Relaxed structures: Fm-3m SrCl2(110) on R-3m RbSmO2(10-14)

3 cells of SrCl2(110) on 4 of RbSmO2(10-14), with [001] along [1-210]; the film is strained by +4.3% and +2.6% in the plane and −3.5% along its normal. The learned potential PET-MAD placed the film on the substrate, for up to three pairs of terminations. DFT then relaxed up to 6 Å on each side of the interface, with the rest of the substrate held and the rest of the film rigid, and the same atoms of each slab alone.

The interface (48 Cl, 56 O, 28 Rb, 28 Sm and 24 Sr atoms), relaxed in r2SCAN+rVV10:
184
Lattice="7.1441 0 0 0 15.4023 0 0 0 50.4" pbc="T T F"
Rb 0.009 5.52 7.539
Rb 3.581 5.52 7.539
Rb 0.009 13.221 7.539
Rb 3.581 13.221 7.539
O 1.783 0.279 7.79
O 5.355 0.279 7.79
O 1.783 7.98 7.79
O 5.355 7.98 7.79
Sm 3.569 1.642 8.031
Sm 7.141 1.642 8.031
Sm 3.569 9.343 8.031
Sm 7.141 9.343 8.031
O 1.786 3.217 8.135
O 5.358 3.217 8.135
O 1.786 10.918 8.135
O 5.358 10.918 8.135
O 0 1.851 10.187
O 3.572 1.851 10.187
O 0 9.552 10.187
O 3.572 9.552 10.187
Sm 1.784 3.369 10.394
Sm 5.356 3.369 10.394
Rb 1.79 7.115 10.408
Rb 5.362 7.115 10.408
Sm 1.784 11.07 10.394
Sm 5.356 11.07 10.394
Rb 1.79 14.816 10.408
Rb 5.362 14.816 10.408
O -0.001 4.831 10.679
O 3.571 4.831 10.679
O -0.001 12.532 10.679
O 3.571 12.532 10.679
O 1.786 3.377 12.71
O 5.358 3.377 12.71
O 1.786 11.078 12.71
O 5.358 11.078 12.71
Rb 0 1.074 12.949
Rb 3.572 1.074 12.949
Sm 0 4.925 12.949
Sm 3.572 4.925 12.949
Rb 0 8.775 12.949
Rb 3.572 8.775 12.949
Sm 0 12.626 12.949
Sm 3.572 12.626 12.949
O 1.786 6.472 13.189
O 5.358 6.472 13.189
O 1.786 14.173 13.189
O 5.358 14.173 13.189
O 0 5.034 15.322
O 3.572 5.034 15.322
O 0 12.735 15.322
O 3.572 12.735 15.322
Rb 1.786 2.731 15.562
Rb 5.358 2.731 15.562
Sm 1.786 6.581 15.562
Sm 5.358 6.581 15.562
Rb 1.786 10.432 15.562
Rb 5.358 10.432 15.562
Sm 1.786 14.283 15.562
Sm 5.358 14.283 15.562
O 0 0.428 15.801
O 3.572 0.428 15.801
O 0 8.129 15.801
O 3.572 8.129 15.801
O 1.786 6.69 17.935
O 5.358 6.69 17.935
O 1.786 14.392 17.935
O 5.358 14.392 17.935
Sm 0 0.537 18.174
Sm 3.572 0.537 18.174
Rb 0 4.387 18.174
Rb 3.572 4.387 18.174
Sm 0 8.238 18.174
Sm 3.572 8.238 18.174
Rb 0 12.089 18.174
Rb 3.572 12.089 18.174
O 1.786 2.085 18.413
O 5.358 2.085 18.413
O 1.786 9.786 18.413
O 5.358 9.786 18.413
O 3.588 0.626 20.518
O 7.129 0.626 20.518
O 3.574 8.354 20.566
O 7.142 8.354 20.566
Rb 5.359 5.987 20.749
Rb 5.359 13.777 20.737
Sm 1.786 2.158 20.779
Sm 5.357 2.164 20.752
Rb 1.787 6.029 20.85
Sm 1.786 9.855 20.846
Sm 5.358 9.878 20.808
Rb 1.787 13.831 20.883
O 0.024 3.736 21.045
O 3.548 3.737 21.044
O 0.051 11.425 21.089
O 3.522 11.425 21.089
O 1.785 2.21 23.015
O 5.357 2.227 23.025
O 5.357 10.08 23.129
Sm 3.614 3.743 23.339
Sm 7.104 3.74 23.339
O 5.358 5.218 23.357
O 1.784 10.014 23.355
Sm 3.618 11.637 23.35
Sm 7.102 11.638 23.351
O 5.357 13.084 23.37
Rb 3.662 7.622 23.475
Rb 7.058 7.618 23.473
Rb 3.656 0.14 23.591
Rb 7.058 0.138 23.587
O 1.783 13.181 23.897
O 1.785 5.059 24.033
Cl 0.002 2.333 26.062
Cl 3.573 2.34 26.061
Sr 1.782 13.865 26.188
Cl 3.651 11.733 26.29
Cl 7.059 11.732 26.289
Sr 1.784 4.762 26.416
Cl 0.03 7.179 26.479
Cl 3.536 7.18 26.48
Sr 1.783 9.485 26.494
Cl 3.597 14.685 28.447
Cl 7.114 14.684 28.449
Sr 5.357 2.038 28.464
Sr 5.355 12.155 28.739
Cl 3.638 4.517 28.762
Cl 7.074 4.516 28.761
Sr 5.356 7.042 28.764
Cl 3.625 9.63 28.819
Cl 7.086 9.629 28.819
Cl 0.033 1.923 31.063
Cl 3.532 1.923 31.062
Sr 1.783 4.49 31.062
Cl 0.033 7.057 31.063
Cl 3.532 7.057 31.062
Sr 1.783 9.624 31.062
Cl 0.033 12.191 31.063
Cl 3.532 12.191 31.062
Sr 1.783 14.758 31.062
Sr 5.355 1.923 33.437
Cl 3.605 4.489 33.438
Cl 7.104 4.49 33.437
Sr 5.355 7.057 33.437
Cl 3.605 9.624 33.438
Cl 7.104 9.624 33.437
Sr 5.355 12.191 33.437
Cl 3.605 14.758 33.438
Cl 7.104 14.758 33.437
Cl 0.033 1.923 35.812
Cl 3.532 1.923 35.812
Sr 1.783 4.49 35.812
Cl 0.033 7.057 35.812
Cl 3.532 7.057 35.812
Sr 1.783 9.624 35.812
Cl 0.033 12.191 35.812
Cl 3.532 12.191 35.812
Sr 1.783 14.758 35.812
Sr 5.355 1.923 38.186
Cl 3.605 4.489 38.187
Cl 7.104 4.49 38.186
Sr 5.355 7.057 38.186
Cl 3.605 9.624 38.187
Cl 7.104 9.624 38.186
Sr 5.355 12.191 38.186
Cl 3.605 14.758 38.187
Cl 7.104 14.758 38.186
Cl 0.066 1.923 40.516
Cl 3.498 1.925 40.517
Cl 0.066 7.057 40.516
Cl 3.498 7.059 40.517
Cl 0.066 12.191 40.516
Cl 3.498 12.193 40.517
Sr 1.784 4.492 40.672
Sr 1.784 9.626 40.672
Sr 1.784 14.76 40.672
Sr 5.355 1.929 42.679
Sr 5.355 7.063 42.679
Sr 5.355 12.197 42.679
Cl 3.678 4.495 42.98
Cl 7.031 4.491 42.972
Cl 3.678 9.629 42.98
Cl 7.031 9.625 42.972
Cl 3.678 14.764 42.98
Cl 7.031 14.759 42.972

The strained slab of Fm-3m SrCl2(110) alone (48 Cl and 24 Sr atoms), relaxed in r2SCAN+rVV10:
72
Lattice="7.1441 0 0 0 15.4023 0 0 0 30.24" pbc="T T F"
Cl 0.099 1.803 6.765
Cl 3.452 1.802 6.772
Cl 0.099 6.937 6.765
Cl 3.452 6.936 6.772
Cl 0.099 12.072 6.765
Cl 3.452 12.07 6.772
Sr 1.778 4.373 7.063
Sr 1.778 9.508 7.063
Sr 1.778 14.642 7.063
Sr 5.352 1.802 9.071
Sr 5.352 6.936 9.071
Sr 5.352 12.07 9.071
Cl 3.634 4.367 9.228
Cl 7.065 4.368 9.228
Cl 3.634 9.501 9.228
Cl 7.065 9.502 9.228
Cl 3.634 14.635 9.228
Cl 7.065 14.636 9.228
Cl 0.027 1.799 11.557
Cl 3.527 1.799 11.557
Sr 1.778 4.367 11.557
Cl 0.027 6.933 11.557
Cl 3.527 6.934 11.557
Sr 1.778 9.501 11.557
Cl 0.027 12.067 11.557
Cl 3.527 12.068 11.557
Sr 1.778 14.635 11.557
Sr 5.35 1.799 13.932
Cl 3.599 4.366 13.932
Cl 7.099 4.366 13.932
Sr 5.35 6.934 13.932
Cl 3.599 9.5 13.932
Cl 7.099 9.501 13.932
Sr 5.35 12.068 13.932
Cl 3.599 14.634 13.932
Cl 7.099 14.635 13.932
Cl 0.027 1.799 16.307
Cl 3.527 1.799 16.306
Sr 1.778 4.367 16.306
Cl 0.027 6.933 16.307
Cl 3.527 6.934 16.306
Sr 1.778 9.501 16.306
Cl 0.027 12.067 16.307
Cl 3.527 12.068 16.306
Sr 1.778 14.635 16.306
Sr 5.35 1.799 18.681
Cl 3.599 4.366 18.681
Cl 7.099 4.366 18.681
Sr 5.35 6.934 18.681
Cl 3.599 9.5 18.681
Cl 7.099 9.501 18.681
Sr 5.35 12.068 18.681
Cl 3.599 14.634 18.681
Cl 7.099 14.635 18.681
Cl 0.06 1.799 21.01
Cl 3.492 1.801 21.011
Cl 0.06 6.933 21.01
Cl 3.492 6.935 21.011
Cl 0.06 12.067 21.01
Cl 3.492 12.069 21.011
Sr 1.779 4.368 21.166
Sr 1.779 9.503 21.166
Sr 1.779 14.637 21.166
Sr 5.349 1.806 23.174
Sr 5.349 6.94 23.174
Sr 5.349 12.074 23.174
Cl 3.673 4.372 23.475
Cl 7.026 4.368 23.467
Cl 3.673 9.506 23.475
Cl 7.026 9.502 23.467
Cl 3.673 14.64 23.475
Cl 7.026 14.636 23.467
